Relaxed structures from a DFT study of one Sb atom on free-standing monolayer 1H-WSe2 with one Se vacancy in the upper face

They can include metastable forms and reference structures, such as a clean host or a free molecule. Learned potentials proposed many of the starting structures, and made any amorphous part.

A slab (SbSe53W27, net moment 1 μB), relaxed in r2SCAN+rVV10:
81
Lattice="14.8463 8.5715 0 -14.8463 8.5715 0 0 0 17" pbc="T T F"
Se 1.655 14.274 6.648
Se -1.658 2.867 6.655
Se 1.641 2.851 6.664
Se 4.945 2.856 6.666
Se -6.599 5.717 6.653
Se -3.303 5.721 6.656
Se -0.002 5.714 6.662
Se 3.298 5.713 6.657
Se 6.601 5.712 6.663
Se 9.901 5.717 6.667
Se -11.549 8.568 6.655
Se -8.246 8.572 6.656
Se -4.951 8.578 6.659
Se -1.651 8.576 6.656
Se 1.65 8.567 6.655
Se 4.95 8.565 6.66
Se 8.25 8.568 6.661
Se 11.553 8.572 6.679
Se 14.835 8.568 6.679
Se -6.597 11.434 6.662
Se -3.3 11.434 6.661
Se -0.003 11.426 6.659
Se 3.303 11.421 6.655
Se 6.601 11.424 6.654
Se 9.892 11.429 6.657
Se -1.644 14.297 6.681
Se 4.948 14.284 6.661
W -1.634 0.981 8.346
W -6.602 3.814 8.322
W -3.307 3.815 8.321
W -0.022 3.807 8.328
W 3.292 3.814 8.326
W 6.598 3.808 8.329
W -8.244 6.668 8.322
W -4.953 6.671 8.321
W -1.653 6.675 8.323
W 1.651 6.666 8.325
W 4.948 6.661 8.327
W 8.248 6.666 8.331
W 11.538 6.668 8.34
W -13.212 9.5 8.315
W -9.896 9.514 8.323
W -6.601 9.528 8.326
W -3.3 9.528 8.325
W 0.003 9.52 8.323
W 3.299 9.518 8.323
W 6.599 9.521 8.325
W 9.89 9.531 8.328
W -4.948 12.383 8.331
W -1.649 12.375 8.329
W 1.653 12.375 8.32
W 4.954 12.373 8.321
W 0.045 15.244 8.339
W 3.284 15.229 8.324
Se 1.634 2.847 9.983
Se -4.956 2.865 9.99
Se -1.664 2.88 10.008
Se 4.942 2.853 9.989
Se -6.599 5.716 9.99
Se -3.303 5.721 9.987
Se -0.004 5.718 9.989
Se 3.296 5.713 9.995
Se 6.597 5.711 9.996
Se 9.893 5.713 10.003
Se -11.554 8.56 9.988
Se -8.248 8.569 9.993
Se -4.95 8.574 9.99
Se -1.649 8.575 9.991
Se 1.651 8.57 9.992
Se 4.948 8.568 9.99
Se 8.246 8.573 9.996
Se 11.544 8.584 9.997
Se -6.6 11.429 9.995
Se -3.298 11.429 9.997
Se 0.003 11.423 9.99
Se 3.304 11.423 9.987
Se 6.6 11.427 9.99
Se -1.637 14.288 9.991
Se 1.666 14.268 10.006
Se 4.949 14.283 9.983
Sb 14.832 8.569 10.352

A slab (SbSe53W27, net moment 1 μB), relaxed in r2SCAN+rVV10:
81
Lattice="14.8463 8.5715 0 -14.8463 8.5715 0 0 0 17" pbc="T T F"
Se 11.534 8.594 6.647
Se 0.005 0.03 6.678
Se -4.948 2.882 6.663
Se -1.641 2.867 6.68
Se 1.65 2.88 6.674
Se 4.952 2.883 6.657
Se -9.899 5.739 6.665
Se -6.596 5.734 6.661
Se -3.295 5.734 6.663
Se 0 5.734 6.667
Se 3.295 5.74 6.662
Se 6.592 5.738 6.655
Se 9.894 5.737 6.663
Se -11.541 8.596 6.664
Se -8.245 8.592 6.66
Se -4.946 8.589 6.661
Se -1.649 8.589 6.663
Se 1.646 8.596 6.663
Se 4.942 8.599 6.661
Se 8.238 8.594 6.657
Se -6.6 11.448 6.655
Se -3.304 11.445 6.657
Se 0 11.454 6.666
Se 3.297 11.456 6.661
Se 6.593 11.454 6.66
Se -1.656 14.303 6.65
Se 1.644 14.323 6.673
W -6.602 3.83 8.327
W -3.301 3.834 8.331
W 0.014 3.838 8.338
W 3.309 3.835 8.327
W 6.601 3.834 8.323
W -11.536 6.706 8.333
W -8.243 6.687 8.327
W -4.947 6.686 8.329
W -1.65 6.686 8.332
W 1.648 6.693 8.331
W 4.946 6.692 8.325
W 8.237 6.689 8.323
W 11.552 6.7 8.324
W -6.596 9.546 8.324
W -3.298 9.544 8.327
W -0.004 9.546 8.329
W 9.892 9.542 8.322
W 13.184 9.499 8.329
W -9.891 9.554 8.324
W 3.295 9.551 8.329
W 6.594 9.55 8.326
W -4.954 12.397 8.323
W -1.66 12.405 8.323
W 1.653 12.405 8.329
W 4.946 12.405 8.329
W -0.036 15.282 8.321
W 1.656 0.965 8.351
Se -4.952 2.877 9.991
Se -1.647 2.862 9.986
Se 1.664 2.886 10.003
Se 4.957 2.885 9.993
Se -9.894 5.738 9.996
Se -6.597 5.734 9.994
Se -3.299 5.734 9.999
Se 0.001 5.741 10.002
Se 3.3 5.739 9.994
Se 6.595 5.737 9.991
Se 9.894 5.737 9.982
Se -11.526 8.6 10.007
Se -8.244 8.594 9.99
Se -4.948 8.592 9.993
Se -1.651 8.594 9.997
Se 1.646 8.598 9.996
Se 4.945 8.597 9.993
Se 8.241 8.592 9.989
Se 11.53 8.585 10.003
Se -6.6 11.45 9.991
Se -3.305 11.45 9.992
Se -0.004 11.456 9.991
Se 3.297 11.455 9.999
Se 6.596 11.451 9.995
Se -1.664 14.31 9.996
Se 1.64 14.327 9.983
Sb 0.01 0.033 10.352

A slab (SbSe53W27, net moment 1 μB), relaxed in r2SCAN+rVV10:
81
Lattice="14.8463 8.5715 0 -14.8463 8.5715 0 0 0 17" pbc="T T F"
Sb -1.814 16.081 5.196
Se -14.833 8.57 8.234
Se -1.65 2.829 8.407
Se 1.673 2.828 8.411
Se -9.886 5.71 8.448
Se 0.011 5.711 8.448
Se -11.552 8.591 8.411
Se 11.568 8.592 8.411
Se -4.939 14.281 8.444
Se -1.613 14.279 8.411
Se 1.633 14.285 8.407
Se -4.943 2.855 8.459
Se -6.588 5.712 8.472
Se -3.291 5.704 8.465
Se 3.312 5.704 8.466
Se 6.609 5.713 8.472
Se -8.242 8.572 8.466
Se -4.938 8.567 8.479
Se -1.641 8.567 8.473
Se 1.661 8.567 8.472
Se 4.959 8.568 8.479
Se 8.262 8.574 8.466
Se -9.883 11.427 8.459
Se -6.586 11.424 8.472
Se -3.282 11.425 8.466
Se 0.01 11.42 8.46
Se 3.303 11.427 8.466
Se 6.607 11.424 8.473
W -1.523 0.88 10.004
W -13.302 9.454 10.012
W 0.009 15.369 10.004
W -6.586 3.805 10.134
W -3.278 3.78 10.114
W 0.011 3.766 10.073
W 3.299 3.781 10.115
W -1.636 6.649 10.127
W 1.657 6.65 10.128
W -11.571 6.683 10.073
W -8.25 6.667 10.127
W -4.935 6.656 10.139
W 4.956 6.657 10.139
W 8.271 6.667 10.126
W -9.913 9.523 10.115
W -6.595 9.52 10.139
W -3.286 9.526 10.14
W 0.01 9.522 10.135
W 3.305 9.526 10.139
W 6.615 9.52 10.14
W 9.932 9.524 10.118
W -8.24 12.376 10.133
W -4.928 12.386 10.126
W -1.624 12.396 10.119
W 1.643 12.4 10.114
W 4.949 12.386 10.127
W -3.254 15.254 10.071
Se -1.581 2.743 11.726
Se 1.603 2.747 11.729
Se -11.657 8.571 11.729
Se 11.68 8.57 11.727
Se -1.575 14.387 11.727
Se 1.594 14.388 11.726
Se -4.921 2.845 11.792
Se -9.932 5.736 11.771
Se -6.598 5.712 11.798
Se -3.275 5.68 11.792
Se 0.01 5.659 11.771
Se 3.296 5.682 11.793
Se 6.619 5.712 11.797
Se -8.269 8.57 11.793
Se -4.939 8.567 11.804
Se -1.636 8.558 11.798
Se 1.657 8.558 11.798
Se 4.959 8.568 11.803
Se 8.289 8.569 11.794
Se -9.904 11.415 11.791
Se -6.582 11.433 11.797
Se 0.012 11.444 11.792
Se 6.602 11.433 11.798
Se -3.272 11.451 11.794
Se 3.29 11.452 11.792
Se -4.893 14.308 11.77

A slab (SbSe53W27, net moment 1 μB), relaxed in r2SCAN+rVV10:
81
Lattice="14.8463 8.5715 0 -14.8463 8.5715 0 0 0 17" pbc="T T F"
Sb 14.787 8.553 5.481
Se 14.824 8.561 8.034
Se -1.679 2.83 8.121
Se 1.65 2.832 8.123
Se -11.567 8.583 8.121
Se 11.548 8.592 8.129
Se -1.632 14.278 8.13
Se 1.614 14.273 8.119
Se 4.939 2.851 8.178
Se -6.61 5.709 8.187
Se -3.314 5.703 8.182
Se -0.012 5.705 8.168
Se 3.291 5.704 8.18
Se 6.588 5.709 8.187
Se 9.892 5.711 8.17
Se -8.261 8.569 8.18
Se -4.96 8.566 8.196
Se -1.662 8.564 8.187
Se 1.639 8.563 8.187
Se 4.938 8.564 8.196
Se 8.24 8.569 8.182
Se -6.608 11.422 8.187
Se -3.305 11.423 8.181
Se -0.011 11.417 8.178
Se 3.283 11.421 8.182
Se 6.586 11.421 8.187
Se 9.882 11.425 8.178
Se 4.936 14.279 8.167
W -1.579 0.918 9.745
W -13.292 9.462 9.728
W 0.012 15.32 9.741
W -3.297 3.783 9.834
W -0.019 3.756 9.793
W 3.272 3.784 9.831
W 6.586 3.802 9.85
W -1.66 6.649 9.844
W 1.638 6.648 9.843
W -8.269 6.666 9.843
W 8.248 6.665 9.844
W 11.577 6.686 9.798
W -9.934 9.512 9.831
W 9.909 9.518 9.834
W -4.95 12.381 9.844
W -1.649 12.394 9.833
W 1.629 12.397 9.834
W 4.929 12.38 9.843
W 3.246 15.249 9.792
W -4.959 6.654 9.855
W 4.935 6.652 9.855
W -6.617 9.519 9.855
W -3.306 9.523 9.855
W -0.011 9.517 9.85
W 3.283 9.521 9.855
W 6.594 9.518 9.856
W 8.237 12.374 9.851
Se 1.582 2.749 11.45
Se -1.613 2.764 11.466
Se 4.918 2.839 11.503
Se -6.62 5.709 11.515
Se -3.299 5.684 11.51
Se -0.011 5.657 11.485
Se 3.275 5.681 11.51
Se 6.597 5.708 11.515
Se 9.931 5.733 11.487
Se -11.671 8.565 11.453
Se -8.288 8.567 11.51
Se -4.961 8.566 11.518
Se -1.657 8.556 11.515
Se 1.635 8.555 11.515
Se 4.937 8.563 11.519
Se 8.265 8.566 11.511
Se 11.642 8.572 11.458
Se -6.604 11.43 11.515
Se -3.294 11.446 11.511
Se -0.011 11.441 11.506
Se 3.273 11.444 11.51
Se 6.581 11.429 11.515
Se 9.902 11.413 11.507
Se 4.895 14.304 11.485
Se -1.6 14.371 11.454
Se 1.588 14.366 11.465

A slab (SbSe53W27, net moment 1 μB), relaxed in r2SCAN+rVV10:
81
Lattice="14.8463 8.5715 0 -14.8463 8.5715 0 0 0 17" pbc="T T F"
Sb -0.002 2.087 5.198
Se -0.001 17.136 8.233
Se -1.666 2.833 8.409
Se 1.664 2.833 8.409
Se -0.001 5.713 8.443
Se -11.564 8.59 8.405
Se 11.562 8.59 8.405
Se -4.95 14.282 8.446
Se -1.622 14.285 8.409
Se 1.62 14.285 8.409
Se 4.948 14.282 8.446
Se 4.952 2.858 8.458
Se -6.6 5.713 8.471
Se -3.303 5.705 8.464
Se 3.301 5.705 8.464
Se 6.597 5.713 8.471
Se -8.254 8.574 8.464
Se -4.95 8.569 8.478
Se -1.653 8.568 8.47
Se 1.65 8.568 8.47
Se 4.948 8.569 8.478
Se 8.252 8.574 8.464
Se -6.598 11.425 8.471
Se -3.294 11.427 8.464
Se -0.001 11.421 8.457
Se 3.292 11.427 8.464
Se 6.596 11.425 8.471
Se 9.893 11.429 8.458
W 1.531 0.883 10.002
W 13.313 9.455 10.002
W -0.001 15.368 10.011
W -3.292 3.784 10.117
W -0.001 3.767 10.069
W 3.289 3.784 10.117
W -8.262 6.668 10.125
W -4.947 6.658 10.138
W -1.648 6.65 10.125
W 1.646 6.65 10.125
W 4.945 6.658 10.138
W 8.26 6.668 10.126
W -9.927 9.524 10.112
W -6.607 9.521 10.138
W -3.297 9.527 10.138
W -0.001 9.523 10.132
W 3.295 9.527 10.138
W 6.605 9.521 10.138
W 9.924 9.524 10.112
W -8.251 12.377 10.133
W -4.94 12.387 10.126
W -1.635 12.399 10.114
W 1.633 12.399 10.114
W 4.938 12.387 10.126
W 8.249 12.377 10.133
W -3.265 15.255 10.071
W 3.263 15.255 10.071
Se -1.592 2.746 11.725
Se 1.59 2.746 11.725
Se -11.673 8.574 11.724
Se 11.671 8.574 11.724
Se -1.587 14.386 11.728
Se 1.585 14.386 11.728
Se -6.61 5.713 11.796
Se -3.286 5.684 11.793
Se -0.001 5.659 11.768
Se 3.284 5.684 11.793
Se 6.608 5.713 11.796
Se -8.283 8.571 11.791
Se -4.95 8.569 11.802
Se -1.647 8.559 11.795
Se 1.645 8.559 11.795
Se 4.948 8.569 11.802
Se 8.28 8.571 11.791
Se -9.915 11.415 11.79
Se -6.593 11.433 11.796
Se -0.001 11.445 11.789
Se 6.591 11.434 11.796
Se 9.913 11.415 11.79
Se -3.282 11.452 11.791
Se 3.28 11.452 11.791
Se -4.905 14.309 11.77
Se 4.903 14.309 11.769

A slab (SbSe53W27, net moment 1 μB), relaxed in r2SCAN+rVV10:
81
Lattice="14.8463 8.5715 0 -14.8463 8.5715 0 0 0 17" pbc="T T F"
Se -0.01 0.025 5.419
Sb -0.009 17.094 7.788
Se -4.952 2.861 8.24
Se -1.665 2.865 8.174
Se 1.66 2.859 8.179
Se 4.948 2.86 8.241
Se -9.895 5.712 8.222
Se -6.6 5.717 8.248
Se -3.306 5.718 8.242
Se -0.001 5.725 8.227
Se 3.304 5.716 8.242
Se 6.599 5.716 8.248
Se 9.894 5.713 8.221
Se -11.568 8.599 8.189
Se -8.257 8.578 8.24
Se -1.654 8.572 8.247
Se 1.653 8.571 8.247
Se 8.255 8.578 8.24
Se 11.562 8.602 8.185
Se -6.603 11.428 8.247
Se -3.302 11.42 8.238
Se 0 11.41 8.231
Se 3.302 11.418 8.239
Se 6.601 11.427 8.248
Se -1.642 14.244 8.155
Se 1.645 14.242 8.153
Se -4.956 8.572 8.257
Se 4.955 8.57 8.258
W 0.007 15.285 9.748
W -1.527 0.941 9.779
W 1.519 0.93 9.784
W -0.003 3.776 9.849
W 3.254 15.249 9.838
W -3.255 15.252 9.837
W -6.597 3.812 9.912
W -3.287 3.8 9.895
W 3.283 3.799 9.895
W 6.595 3.811 9.912
W -8.261 6.673 9.902
W -4.952 6.662 9.917
W -1.653 6.662 9.905
W 1.651 6.661 9.905
W 4.949 6.66 9.918
W 8.26 6.673 9.902
W -9.926 9.522 9.894
W -6.613 9.526 9.916
W -3.3 9.527 9.916
W 0 9.521 9.91
W 3.299 9.526 9.917
W 6.611 9.525 9.917
W 9.923 9.524 9.894
W -4.943 12.387 9.901
W -1.64 12.387 9.887
W 1.64 12.387 9.887
W 4.942 12.385 9.902
Se -1.6 2.774 11.513
Se 1.594 2.769 11.512
Se -9.949 5.742 11.539
Se -0.001 5.673 11.546
Se 9.949 5.744 11.538
Se -11.686 8.572 11.496
Se 11.683 8.573 11.494
Se -1.594 14.37 11.493
Se 1.596 14.365 11.496
Se -4.93 2.848 11.565
Se 4.928 2.847 11.565
Se -6.613 5.718 11.576
Se -3.291 5.697 11.574
Se 3.288 5.695 11.575
Se 6.612 5.717 11.576
Se -8.285 8.573 11.572
Se -4.956 8.573 11.581
Se -1.649 8.566 11.577
Se 1.648 8.564 11.578
Se 4.954 8.571 11.581
Se 8.284 8.572 11.572
Se -6.595 11.438 11.575
Se -0.001 11.443 11.564
Se 3.287 11.449 11.569
Se 6.594 11.437 11.576
Se -3.287 11.451 11.568
